Relaxed structures from a DFT study of these cases:
- an inhibitor layer of butylphosphonic acid (bound by BuPO3H2 + OH* → PC4H10O3* + H2O) on amorphous WO3 with 4.1 OH per nm² (a model of tungsten's native oxide)
- a full inhibitor layer of butylphosphonic acid (bound by BuPO3H2 + OH* → PC4H10O3* + H2O) on amorphous WO3 with 4.1 OH per nm² (a model of tungsten's native oxide)

They can include metastable forms and reference structures, such as a clean host or a free molecule. Learned potentials proposed many of the starting structures, and made any amorphous part.

A slab (C20H51O85P5W24), relaxed in r2SCAN+rVV10 with the first 41 atoms held:
185
Lattice="13 0 0 -6.5 11.2583 0 0 0 32.5" pbc="T T F"
O 9.265 6.312 6
O 4.03 7.802 6.834
O 5.083 1.396 6.901
O 6.802 7.093 6.996
W 8.525 6.497 7.505
O 9.619 2.319 7.848
W 5.19 7.299 7.954
O -4.59 11.031 8.09
O 8.461 4.839 8.161
O -3.351 7.589 8.39
W 5.209 1.922 8.495
O -0.436 8.037 8.541
O 4.078 3.421 8.591
O 6.772 2.964 8.651
O 0 2.267 8.779
O 4.562 5.848 8.786
O 1.914 5.646 9.039
W 8.707 3.062 9.056
O 5.324 8.605 9.173
O 6.236 0.538 9.312
O -2.498 9.727 9.434
O 3.776 1.086 9.534
O 7.17 6.813 9.628
W -1.751 8.041 9.59
W 3.143 4.679 9.686
W -3.952 10.958 9.659
O -5.116 9.355 10.006
O -2.032 6.262 10.066
O 8.383 1.628 10.191
O 9.856 3.882 10.182
O 2.038 3.284 10.321
W 0.402 2.379 10.408
O 1.269 0.734 10.642
W 6.707 8.163 10.662
O -0.513 4.042 10.75
W 7.045 0.512 11.014
O 11.819 1.503 11.228
O 2.555 7.682 11.188
O 1.342 10.29 11.179
O 3.686 5.254 11.291
O -0.996 8.367 11.286
O 5.655 9.789 11.302
W -1.935 4.994 11.45
O 5.29 7.272 11.639
O -3.457 10.372 11.711
O 5.41 0.324 11.775
O 9.396 5.741 12.074
O 7.807 7.826 12.178
W 5.075 11.225 12.158
W 3.593 7.054 12.367
O -0.93 6.11 12.478
O 7.44 1.636 12.572
O 0.602 2.643 12.735
O 3.427 11.032 12.707
O 3.092 1.564 12.836
O 10.657 3.68 12.827
W 3.78 0.021 13.059
W -0.634 8.177 13.146
O 1.094 8.666 13.321
W 8.823 6.901 13.438
O -2.601 7.728 13.408
O 3.701 8.511 13.502
O -1.207 9.77 13.463
O 12.573 0.023 13.587
O 2.37 6.198 13.641
O 7.363 5.727 13.945
O 4.681 5.845 14.027
O 2.66 3.643 14.108
O 6.232 3.416 14.224
O 5.427 0.861 14.259
W 6.92 1.811 14.32
W 0.872 3.05 14.408
W 2.492 9.759 14.441
O -3.564 10.55 14.484
O 8.005 0.002 14.568
O 9.795 5.414 14.621
O 8.801 2.833 14.688
W 10.36 3.701 14.656
O -0.643 4.021 14.695
O 8.268 8.046 14.819
O 11.096 1.796 14.936
W 3.095 5.172 15.062
O -0.612 7.776 15.117
W 6.117 5.377 15.23
O 4.062 10.439 15.323
H -0.898 10.706 15.334
O 0.647 1.583 15.386
W 11.969 0.35 15.629
O 1.971 8.895 15.802
O 6.827 10.24 15.766
O 1.467 4.394 15.922
O 4.519 4.441 15.94
W -4.545 9.436 16.116
O -0.652 10.183 16.128
O 3.452 1.894 16.179
O 6.114 6.801 16.151
O -2.654 8.652 16.306
P -1.144 8.691 16.259
O 6.867 1.85 16.367
O 7.178 4.354 16.541
H 0.749 4.781 16.524
O 2.888 6.423 16.476
O 10.6 3.813 16.701
O -3.952 10.943 17.128
O 11.826 0.687 17.319
P 7.173 3.013 17.324
P 3.24 1.072 17.378
H 9.344 3.08 17.375
H 5.239 0.305 17.485
O -0.333 5.088 17.543
O 7.973 8.523 17.467
H 0.659 8.297 17.652
C -0.418 8.194 17.784
H 4.717 8.25 17.777
H 3.054 8.836 17.812
O 8.581 2.801 17.95
P -1.489 4.206 17.923
H -0.616 7.127 17.879
H 8.953 5.945 17.972
O 4.59 0.655 18.12
H -1.104 2.013 18.128
H 1.519 2.448 18.122
P 3.216 6.485 18.059
H -2.637 6.928 18.244
H 5.066 3.049 18.345
C 3.762 8.167 18.308
H 1.117 5.822 18.388
O 4.161 5.451 18.504
O -1.015 2.886 18.611
C 2.251 1.841 18.663
C 6.083 3.194 18.704
C -3.304 6.216 18.729
O 1.799 6.42 18.758
H 6.144 4.262 18.931
H -2.004 9.041 18.998
C -0.91 8.968 19.007
H -0.537 9.994 18.974
H 0.833 0.278 19.069
H 2.902 2.551 19.184
C -2.519 4.979 19.165
H 3.711 10.641 19.383
H 6.97 6.287 19.488
H 5.368 10.097 19.468
C 1.534 0.901 19.635
H 9.819 4.202 19.554
H -4.216 7.931 19.639
H 6.276 1.307 19.759
C 3.925 8.537 19.783
H -3.462 10.627 19.793
C 8.998 6.896 19.911
C 4.386 9.982 19.941
C 6.401 2.375 19.954
H -1.822 5.229 19.974
H 7.444 2.531 20.242
H 0.923 1.514 20.306
C 7.695 6.215 20.304
H 4.644 7.862 20.257
H 0.633 8.201 20.292
C -0.455 8.313 20.305
H 2.973 8.398 20.306
H -0.858 7.295 20.354
H 7.842 5.156 20.537
C -4.058 11.256 20.461
H 4.445 2.666 20.797
H -3.316 6.928 20.766
H -5.551 9.739 20.851
H 3.159 0.606 21.025
C 5.488 2.801 21.1
H 7.25 6.682 21.186
H 5.612 3.876 21.271
C -4.86 10.376 21.41
C 4.446 10.42 21.397
H 11.315 0.185 21.489
C -0.89 9.11 21.525
H -1.976 9.23 21.548
H -0.45 10.109 21.507
H 3.456 10.376 21.858
H -4.216 9.725 22.004
H 5.11 9.774 21.976
H -5.453 10.98 22.101
H 5.572 0.962 22.243
C 5.759 2.029 22.382
H -0.583 8.626 22.453
H 6.798 2.146 22.7
H 5.12 2.374 23.197

A slab (C24H60O87P6W24), relaxed in r2SCAN+rVV10 with the first 41 atoms held:
201
Lattice="13 0 0 -6.5 11.2583 0 0 0 32.5" pbc="T T F"
O 9.265 6.312 6
O 4.03 7.802 6.834
O 5.083 1.396 6.901
O 6.802 7.093 6.996
W 8.525 6.497 7.505
O 9.619 2.319 7.848
W 5.19 7.299 7.954
O -4.59 11.031 8.09
O 8.461 4.839 8.161
O -3.351 7.589 8.39
W 5.209 1.922 8.495
O -0.436 8.037 8.541
O 4.078 3.421 8.591
O 6.772 2.964 8.651
O 0 2.267 8.779
O 4.562 5.848 8.786
O 1.914 5.646 9.039
W 8.707 3.062 9.056
O 5.324 8.605 9.173
O 6.236 0.538 9.312
O -2.498 9.727 9.434
O 3.776 1.086 9.534
O 7.17 6.813 9.628
W -1.751 8.041 9.59
W 3.143 4.679 9.686
W -3.952 10.958 9.659
O -5.116 9.355 10.006
O -2.032 6.262 10.066
O 8.383 1.628 10.191
O 9.856 3.882 10.182
O 2.038 3.284 10.321
W 0.402 2.379 10.408
O 1.269 0.734 10.642
W 6.707 8.163 10.662
O -0.513 4.042 10.75
W 7.045 0.512 11.014
O 11.819 1.503 11.228
O 2.555 7.682 11.188
O 1.342 10.29 11.179
O 3.686 5.254 11.291
O -0.996 8.367 11.286
O 5.623 9.779 11.272
W -1.926 4.989 11.464
O 5.263 7.264 11.617
O 5.424 0.349 11.822
O -3.46 10.475 11.798
O 9.369 5.744 11.966
O 7.802 7.859 12.125
W 5.078 11.212 12.148
W 3.599 7.007 12.336
O -0.933 6.123 12.471
O 7.471 1.578 12.642
O 3.431 11.022 12.696
O 10.67 3.736 12.823
O 0.528 2.685 12.946
W -0.599 8.162 13.149
O 3.19 1.582 13.16
W -2.692 11.245 13.201
O 1.119 8.588 13.314
O 7.159 5.647 13.382
W 8.807 6.829 13.362
O -2.667 7.702 13.372
O 3.777 8.492 13.488
O -1.189 9.747 13.515
O 6.075 11.194 13.575
O 2.363 6.234 13.709
O 4.655 5.937 13.965
O 5.491 0.895 14.358
W 7.129 1.478 14.434
O 9.504 5.331 14.532
W 2.683 9.673 14.473
O 1.458 11.038 14.489
O 9.059 2.481 14.603
O 6.641 3.289 14.634
O -3.57 10.461 14.615
W 0.479 2.969 14.655
W 10.346 3.693 14.702
W 6.145 5.04 14.732
O 8.107 7.951 14.706
O 2.098 3.886 14.757
O -0.766 4.341 14.776
O 11.597 2.032 14.936
O -0.664 7.569 15.022
W 3.112 5.428 15.227
O 4.074 10.613 15.277
O 0.852 1.29 15.391
W 12.226 0.272 15.686
O 4.45 4.291 15.667
O 2.166 8.749 15.794
O 6.808 10.042 15.844
O 6.8 5.804 16.092
W -4.462 9.169 16.103
O -2.656 8.513 16.225
P -1.093 8.453 16.249
O -0.539 9.837 16.224
O 3.881 6.819 16.346
O 7.327 1.44 16.414
O 10.247 3.869 16.63
O 1.864 5.425 16.677
O 0.448 3.374 16.978
H -0.947 10.832 17.178
O 11.876 0.661 17.319
O 8.051 8.007 17.268
O -4.246 10.537 17.491
H -0.862 6.528 17.597
H 8.982 6.576 17.609
P 1.416 4.285 17.664
C -0.589 7.576 17.704
H 0.505 7.646 17.713
P 6.925 1.032 17.844
O -3.226 6.03 17.831
O 4.406 8.805 17.773
O 5.532 0.361 17.864
P 9.579 4.477 17.902
P 3.987 7.291 17.878
H 1.671 10.272 17.883
H 2.869 2.434 17.971
H 3.758 3.945 17.954
O 8.135 4.141 18.04
H 6.287 6.839 18.128
H 5.28 9.078 18.159
H 9.148 0.42 18.281
C 2.863 3.46 18.35
H 5.353 5.379 18.341
H 0.211 1.131 18.441
H 7.42 3.084 18.458
C 1.684 11.193 18.475
C 5.387 6.441 18.6
O 2.721 7.081 18.63
O 6.81 2.262 18.75
O 0.767 5.112 18.832
P -5.082 10.668 18.84
O 1.027 0.942 18.949
O 6.749 9.756 18.921
H -1.374 4.272 19.027
H 1.341 5.911 18.968
H -2.276 8.007 18.96
C -1.197 8.184 18.971
H -1.056 9.27 18.971
H 10.648 2.822 19.174
C 10.613 3.916 19.238
H 4.331 11.064 19.624
H -3.013 11.13 19.827
C 2.888 3.486 19.884
H 2.745 9.154 20.014
C 1.492 10.905 19.97
H 4.331 1.894 20.065
H 5.026 3.485 20.074
C 5.452 6.628 20.119
H -3.492 9.458 20.062
H 0.544 10.375 20.107
C -3.85 10.49 20.122
H 2.786 4.518 20.232
H -0.731 6.518 20.245
C -0.602 7.604 20.25
H 2.026 2.937 20.271
H 6.979 5.125 20.293
H 7.583 6.768 20.266
H 0.479 7.788 20.259
C 4.176 2.907 20.448
H 5.328 7.687 20.375
H 7.899 0.594 20.511
C 10.149 4.38 20.617
H -2.979 5.47 20.615
H 4.622 6.094 20.594
C 2.629 10.085 20.576
C 3.952 10.838 20.622
C 6.785 6.134 20.671
H 9.163 3.957 20.84
H 4.725 10.25 21.121
H 10.344 0.522 21.17
H 6.95 9.501 21.419
H 1.618 0.504 21.529
H -0.879 4.414 21.465
H -2.308 7.948 21.546
C -1.241 8.187 21.503
H -1.148 9.276 21.527
C -4.346 10.807 21.535
H 2.336 9.802 21.594
H 11.271 2.902 21.701
C -1.86 3.99 21.707
C 4.18 2.907 21.97
C -5.237 9.717 22.119
C 6.825 6.138 22.192
H -4.654 8.793 22.202
H -3.475 10.948 22.184
H 3.363 2.299 22.367
H 5.117 2.511 22.366
H 4.053 3.92 22.36
H -0.777 7.792 22.409
H 6.096 5.435 22.603
H 7.81 5.853 22.569
H 6.589 7.128 22.589
C -2.304 4.455 23.086
H -2.418 5.542 23.112
H 9.733 4.015 23.357
H 6.575 10.995 23.401
C -5.801 10.101 23.479
H -1.582 4.177 23.856
H 6.585 9.304 23.9
H -5.001 10.317 24.192

A slab (C4H15O77PW24), relaxed in r2SCAN+rVV10 with the first 41 atoms held:
121
Lattice="13 0 0 -6.5 11.2583 0 0 0 32.5" pbc="T T F"
O 9.265 6.312 6
O 4.03 7.802 6.834
O 5.083 1.396 6.901
O 6.802 7.093 6.996
W 8.525 6.497 7.505
O 9.619 2.319 7.848
W 5.19 7.299 7.954
O -4.59 11.031 8.09
O 8.461 4.839 8.161
O -3.351 7.589 8.39
W 5.209 1.922 8.495
O -0.436 8.037 8.541
O 4.078 3.421 8.591
O 6.772 2.964 8.651
O 0 2.267 8.779
O 4.562 5.848 8.786
O 1.914 5.646 9.039
W 8.707 3.062 9.056
O 5.324 8.605 9.173
O 6.236 0.538 9.312
O -2.498 9.727 9.434
O 3.776 1.086 9.534
O 7.17 6.813 9.628
W -1.751 8.041 9.59
W 3.143 4.679 9.686
W -3.952 10.958 9.659
O -5.116 9.355 10.006
O -2.032 6.262 10.066
O 8.383 1.628 10.191
O 9.856 3.882 10.182
O 2.038 3.284 10.321
W 0.402 2.379 10.408
O 1.269 0.734 10.642
W 6.707 8.163 10.662
O -0.513 4.042 10.75
W 7.045 0.512 11.014
O 11.819 1.503 11.228
O 2.555 7.682 11.188
O 1.342 10.29 11.179
O 3.686 5.254 11.291
O -0.996 8.367 11.286
O 5.678 9.831 11.313
W -1.927 4.964 11.418
O 5.26 7.306 11.641
O 5.386 0.173 11.744
O -3.495 10.374 11.762
O 9.241 5.723 11.982
O 7.736 7.865 12.197
W 5.103 11.234 12.21
O -1.009 6.094 12.448
W 3.569 7.045 12.382
O 7.271 1.662 12.529
O 3.259 1.674 12.558
O 10.573 3.7 12.73
O 3.447 10.992 12.712
O 0.642 2.662 12.757
W 3.876 0.137 12.925
W -0.718 8.174 13.214
W 8.772 6.784 13.349
O -2.715 7.707 13.323
O 1.018 8.785 13.31
O 2.311 6.062 13.501
O 3.585 8.47 13.576
O -1.39 9.713 13.674
O 6.078 11.216 13.673
O 7.247 5.882 14.045
O 4.613 5.848 14.084
O 5.284 0.941 14.223
W 6.788 1.883 14.335
W 0.777 3.13 14.439
O 2.63 3.533 14.366
O 6.105 3.485 14.355
W 2.352 9.776 14.412
O 7.938 0.047 14.468
O 8.669 2.873 14.47
O 9.712 5.438 14.523
O -3.744 10.924 14.483
W 10.228 3.685 14.587
O -0.786 4.053 14.606
O 10.974 1.805 14.771
O -0.558 7.324 14.828
O -4.712 8.163 14.866
W 3.011 5.263 15.088
O 0.514 1.68 15.431
W 6.047 5.496 15.419
O 3.955 10.487 15.355
H -0.869 6.656 15.49
W -4.629 9.789 15.594
W 11.785 0.446 15.679
O 1.784 9.026 15.845
O 1.261 4.61 15.858
O 4.387 4.659 16.141
O 6.713 10.393 16.073
O 7.03 1.806 16.245
O 2.711 6.705 16.166
H 2.131 7.507 16.179
H 0.521 5.123 16.308
O 6.055 6.97 16.26
O 10.363 3.834 16.524
H 7.147 3.535 16.639
O 7.087 4.516 16.615
H 7.508 1.076 16.651
O -0.863 5.671 16.898
O -3.711 9.654 17.015
O 11.512 0.975 17.289
H 8.794 6.213 17.296
P -1.737 4.635 17.538
H -2.913 7.295 17.804
H -1.111 2.606 18.027
O -0.866 3.531 18.246
C -3.623 6.546 18.161
C -2.846 5.353 18.729
H 7.982 8.059 18.716
H 6.769 5.845 18.865
H 9.487 4.556 19.069
C 8.44 7.185 19.185
H -2.234 5.655 19.586
C 7.346 6.257 19.695
H -3.967 7.565 20.024
H 7.75 5.421 20.27
H 6.657 6.794 20.348
